Relaxed structures: I-42d SiO2(001) on I41/amd Mg2NF(001)

4 cells of SiO2(001) on 5 of Mg2NF(001), with [100] along [120]; the film is strained by −4.9% and −4.9% in the plane and +2.7% along its normal. The learned potential PET-MAD placed the film on the substrate, for up to three pairs of terminations. DFT then relaxed up to 6 Å on each side of the interface, with the rest of the substrate held and the rest of the film rigid, and the same atoms of each slab alone.

The interface (40 F, 80 Mg, 40 N, 80 O and 40 Si atoms), relaxed in r2SCAN+rVV10:
280
Lattice="4.1561 8.3123 0 -8.3123 4.1561 0 0 0 51.2" pbc="T T F"
Mg -2.082 2.078 6.818
Mg -6.238 6.234 6.818
Mg -2.082 6.234 6.818
Mg 2.074 6.234 6.818
Mg -2.082 10.39 6.818
F -0.002 2.078 6.88
F -4.158 6.234 6.88
F -0.002 6.234 6.88
F -4.158 10.39 6.88
F -0.002 10.39 6.88
N -6.238 4.156 7.149
N -2.082 4.156 7.149
N 2.074 4.156 7.149
N -2.082 8.312 7.149
N 2.074 8.312 7.149
Mg -4.159 4.154 7.406
Mg -0.003 4.154 7.406
Mg -4.159 8.31 7.406
Mg -0.003 8.31 7.406
Mg 4.153 8.31 7.406
Mg -6.236 4.155 9.245
Mg -2.08 4.155 9.245
Mg 2.076 4.155 9.245
Mg -2.08 8.312 9.245
Mg 2.076 8.312 9.245
N -4.158 4.156 9.621
N -0.002 4.156 9.621
N -4.158 8.312 9.621
N -0.001 8.312 9.621
N 4.155 8.312 9.621
F -2.08 2.076 9.678
F -6.236 6.233 9.678
F -2.079 6.233 9.678
F 2.077 6.233 9.678
F -2.08 10.389 9.678
Mg -0.002 2.077 10.01
Mg -4.158 6.234 10.01
Mg -0.002 6.233 10.01
Mg -4.158 10.39 10.01
Mg -0.002 10.39 10.01
Mg 0 0 11.753
Mg -4.156 4.156 11.753
Mg 0 4.156 11.753
Mg -4.156 8.312 11.753
Mg 0 8.312 11.753
N -4.156 2.078 12.121
N 0 2.078 12.121
F -6.234 4.156 12.121
F -2.078 4.156 12.121
F 2.078 4.156 12.121
N -4.156 6.234 12.121
N 0 6.234 12.121
F -2.078 8.312 12.121
F 2.078 8.312 12.121
N -4.156 10.39 12.121
Mg -2.078 2.078 12.49
Mg -6.234 6.234 12.49
Mg -2.078 6.234 12.49
Mg 2.078 6.234 12.49
Mg -2.078 10.39 12.49
Mg -4.156 2.078 14.249
Mg 0 2.078 14.249
Mg -4.156 6.234 14.249
Mg 0 6.234 14.249
Mg -4.156 10.39 14.249
F 0 0 14.618
N -2.078 2.078 14.618
F -4.156 4.156 14.618
F 0 4.156 14.618
N -6.234 6.234 14.618
N -2.078 6.234 14.618
N 2.078 6.234 14.618
F -4.156 8.312 14.618
F 0 8.312 14.618
N -2.078 10.39 14.618
Mg -6.234 4.156 14.987
Mg -2.078 4.156 14.987
Mg 2.078 4.156 14.987
Mg -2.078 8.312 14.987
Mg 2.078 8.312 14.987
Mg -2.078 2.078 16.746
Mg -6.234 6.234 16.746
Mg -2.078 6.234 16.746
Mg 2.078 6.234 16.746
Mg -2.078 10.39 16.746
F -4.156 2.078 17.115
F 0 2.078 17.115
N -6.234 4.156 17.115
N -2.078 4.156 17.115
N 2.078 4.156 17.115
F -4.156 6.234 17.115
F 0 6.234 17.115
N -2.078 8.312 17.115
N 2.078 8.312 17.115
F -4.156 10.39 17.115
Mg 0 0 17.483
Mg -4.156 4.156 17.483
Mg 0 4.156 17.483
Mg -4.156 8.312 17.483
Mg 0 8.312 17.483
Mg -6.234 4.156 19.242
Mg -2.078 4.156 19.242
Mg 2.078 4.156 19.242
Mg -2.078 8.312 19.242
Mg 2.078 8.312 19.242
N 0 0 19.611
F -2.078 2.078 19.611
N -4.156 4.156 19.611
N 0 4.156 19.611
F -6.234 6.234 19.611
F -2.078 6.234 19.611
F 2.078 6.234 19.611
N -4.156 8.312 19.611
N 0 8.312 19.611
F -2.078 10.39 19.611
Mg -4.156 2.078 19.98
Mg 0 2.078 19.98
Mg -4.156 6.234 19.98
Mg 0 6.234 19.98
Mg -4.156 10.39 19.98
Mg -0.049 8.311 21.743
Mg -4.133 12.449 21.748
Mg -4.129 4.168 21.786
Mg 0.012 4.163 21.82
Mg -4.166 8.317 21.758
F -6.225 4.104 21.879
F -2.034 4.16 21.906
F -2.092 8.362 22.018
N -0.056 2.026 22.077
N -4.151 6.269 22.05
N 0.036 6.279 22.107
N 0.043 10.335 22.098
F 2.069 4.176 22.228
N -4.204 10.409 22.182
Mg -2.08 2.143 22.273
Mg -6.224 6.149 22.374
Mg -2.1 6.272 22.449
Mg 2.071 6.221 22.523
Mg -2.093 10.411 22.509
F 2.094 8.345 22.68
F -3.805 4.066 23.828
F 0.055 4.126 24.075
Mg 0.043 2.049 24.21
Mg -4.182 2.143 24.233
Mg -4.185 6.2 24.217
Mg -0.104 6.166 24.225
N -6.258 6.086 24.388
Mg -4.103 10.403 24.418
N -2.08 6.342 24.554
F -4.266 8.363 24.6
F 0.061 8.419 24.632
N -2.042 10.461 24.635
Mg 2.033 8.335 24.75
N 1.964 6.268 24.84
Mg -6.305 8.025 24.806
F 4.023 8.297 24.795
N -1.986 2.169 25.007
Mg -2.004 8.353 25.113
Mg -6.157 4.224 25.213
Mg -2.425 4.461 25.279
O -4.285 4.842 26.03
Si 1.795 5.803 26.499
O 1.347 4.285 26.568
Si -1.845 2.098 26.682
O 1.327 9.183 27.202
O -5.022 10.2 27.193
O -2.408 3.516 27.323
Si -4.639 5.699 27.318
O -3.816 7.136 27.265
O -1.326 8.277 27.285
O -0.367 2.026 27.37
O -6.259 5.476 27.436
O 0.747 6.701 27.43
Si 0.254 8.152 27.868
Si -2.639 7.783 28.19
Si 0.941 2.099 28.339
O -4.057 5.076 28.696
Si -4.514 10.099 28.715
Si -3.054 3.833 28.785
O -3.273 9.073 28.88
O -6.401 7.407 28.969
O -3.888 11.515 29.103
O -3.968 2.616 29.258
O -2.006 6.81 29.294
O 0.189 8.413 29.479
O 0.399 1.46 29.745
O -1.859 4.23 29.797
O 2.616 5.554 29.763
Si -6.029 8.216 30.306
Si -8.002 4.153 30.389
Si 0.14 9.774 30.374
Si -1.885 5.714 30.468
O -4.705 7.795 31.144
O -2.718 1.666 31.308
O -6.716 3.865 31.317
O 1.038 3.862 31.306
O -0.54 5.931 31.322
O 3.15 8.038 31.292
O -1.162 9.939 31.313
O -3.136 5.77 31.465
Si 0.208 4.839 32.255
Si -3.948 6.917 32.255
Si 2.287 8.995 32.255
Si -1.87 11.073 32.255
O -0.803 1.447 33.193
O -4.959 3.526 33.193
O -0.858 4.072 33.192
O 1.275 5.604 33.193
O -5.014 6.151 33.192
O -2.881 7.682 33.193
O 1.22 8.229 33.192
O -2.936 10.307 33.192
Si -0.831 2.761 34.13
Si -4.987 4.839 34.13
Si 1.248 6.917 34.13
Si -2.909 8.995 34.13
O -2.144 2.733 35.066
O 0.482 2.789 35.067
O -6.3 4.811 35.066
O -3.675 4.867 35.067
O -0.066 6.889 35.066
O 2.56 6.945 35.067
O -4.222 8.967 35.066
O -1.596 9.023 35.067
Si -2.909 3.8 36.003
Si -7.065 5.878 36.003
Si -0.831 7.956 36.003
Si -4.987 10.034 36.003
O 0.181 0.955 36.939
O -3.975 3.033 36.939
O -1.842 4.564 36.941
O 2.259 5.112 36.939
O -5.998 6.643 36.941
O -1.897 7.189 36.939
O 0.236 8.721 36.941
O -3.92 10.799 36.941
Si -1.87 5.878 37.877
Si -6.026 7.956 37.877
Si 0.208 10.034 37.877
Si -3.948 12.112 37.877
O -2.641 1.76 38.82
O -6.797 3.838 38.82
O 0.973 3.78 38.817
O -3.183 5.859 38.817
O -0.563 5.916 38.82
O 3.051 7.937 38.817
O -4.719 7.994 38.82
O -1.105 10.015 38.817
Si 0.278 4.902 39.746
Si -3.878 6.98 39.746
Si 2.356 9.058 39.746
Si -1.8 11.136 39.746
O -0.672 1.575 40.544
O -4.828 3.654 40.544
O 1.406 5.732 40.544
O -2.75 7.81 40.544
O -0.682 4.19 40.835
O -4.839 6.269 40.835
O 1.396 8.347 40.835
O -2.761 10.425 40.835
Si -0.681 2.788 41.618
Si -4.837 4.866 41.618
Si 1.397 6.944 41.618
Si -2.759 9.022 41.618
O -1.967 2.649 42.573
O 0.627 2.599 42.551
O -6.123 4.727 42.573
O -3.529 4.677 42.551
O 0.111 6.805 42.573
O 2.705 6.755 42.551
O -1.451 8.833 42.551
O -4.045 8.883 42.573
Si -3.193 3.31 43.353
Si -7.35 5.388 43.353
Si -1.115 7.466 43.353
Si -5.271 9.544 43.353
O 0.161 0.568 44.443
O -3.995 2.647 44.443
O 2.239 4.725 44.443
O -1.917 6.803 44.443

The strained slab of I-42d SiO2(001) alone (80 O and 40 Si atoms), relaxed in r2SCAN+rVV10:
120
Lattice="4.1561 8.3123 0 -8.3123 4.1561 0 0 0 33.6" pbc="T T F"
O -4.074 4.954 7.28
Si -4.408 5.576 8.627
O -0.286 1.094 8.827
O -3.74 7.068 9.027
O 0.558 3.524 9.112
O -6.01 5.703 9.075
Si -1.798 1.186 9.184
O 1.438 8.238 9.299
O 2.764 5.536 9.405
O -1.187 7.973 9.384
O -2.326 2.606 9.524
Si 0.917 1.973 9.653
Si 1.395 4.725 9.821
O -3.892 4.757 9.985
Si -2.675 7.676 10.026
O 0.388 5.959 10.207
Si 0.163 7.571 10.161
Si -3.13 3.559 10.608
O -3.266 9.061 10.64
Si -4.546 10.028 10.669
O -3.997 11.529 10.805
O -6.319 7.832 10.961
O 0.578 1.473 11.229
O -4.18 2.552 11.294
O -2.236 6.76 11.299
O -2.008 4.113 11.648
O 0.243 8.264 11.632
O 2.824 5.737 12.033
Si -7.928 4.221 12.07
Si -2.004 5.579 12.35
Si -5.917 8.375 12.415
Si 0.077 9.699 12.39
O -4.58 7.794 13.032
O 3.213 8.286 13.017
O -6.709 3.778 13.073
O -0.584 5.774 13.127
O -2.785 1.689 13.303
O 1.153 3.816 13.344
O -1.214 9.815 13.335
O -3.175 5.665 13.446
Si 0.205 4.821 14.157
Si -3.951 6.899 14.157
Si 2.283 8.977 14.157
Si -1.873 11.055 14.157
O -0.806 1.43 15.095
O -4.962 3.508 15.095
O -0.861 4.055 15.093
O 1.272 5.586 15.095
O -5.017 6.133 15.093
O -2.884 7.664 15.095
O 1.217 8.211 15.093
O -2.939 10.289 15.093
Si -0.834 2.743 16.031
Si -4.99 4.821 16.031
Si 1.245 6.899 16.031
Si -2.912 8.977 16.031
O -2.147 2.715 16.967
O 0.478 2.772 16.968
O -6.303 4.793 16.967
O -3.678 4.85 16.968
O -0.069 6.871 16.967
O 2.557 6.928 16.968
O -4.225 8.949 16.967
O -1.6 9.006 16.968
Si -2.912 3.782 17.904
Si -7.068 5.86 17.904
Si -0.834 7.938 17.904
Si -4.99 10.016 17.904
O 0.178 0.938 18.84
O -3.978 3.016 18.84
O -1.845 4.547 18.842
O 2.256 5.094 18.84
O -6.001 6.625 18.842
O -1.9 7.172 18.84
O 0.233 8.703 18.842
O -3.923 10.781 18.842
Si -1.873 5.86 19.778
Si -6.029 7.938 19.778
Si 0.205 10.016 19.778
Si -3.951 12.094 19.778
O -2.644 1.742 20.721
O -6.8 3.82 20.721
O 0.97 3.763 20.718
O -3.186 5.841 20.718
O -0.566 5.898 20.721
O 3.048 7.919 20.718
O -4.722 7.976 20.721
O -1.108 9.997 20.718
Si 0.274 4.884 21.647
Si -3.882 6.962 21.647
Si 2.353 9.04 21.647
Si -1.804 11.118 21.647
O -0.675 1.558 22.446
O -4.831 3.636 22.446
O 1.403 5.714 22.446
O -2.753 7.792 22.446
O -0.686 4.173 22.736
O -4.842 6.251 22.736
O 1.393 8.329 22.736
O -2.764 10.407 22.736
Si -0.684 2.77 23.52
Si -4.84 4.848 23.52
Si 1.394 6.926 23.52
Si -2.762 9.005 23.52
O -1.97 2.631 24.474
O 0.624 2.582 24.452
O -6.126 4.709 24.474
O -3.532 4.66 24.452
O 2.702 6.738 24.452
O 0.108 6.787 24.474
O -1.454 8.816 24.452
O -4.048 8.865 24.474
Si -3.196 3.292 25.255
Si -7.353 5.37 25.255
Si -1.118 7.449 25.255
Si -5.274 9.527 25.255
O 0.158 0.551 26.345
O -3.998 2.629 26.345
O 2.236 4.707 26.345
O -1.92 6.785 26.345
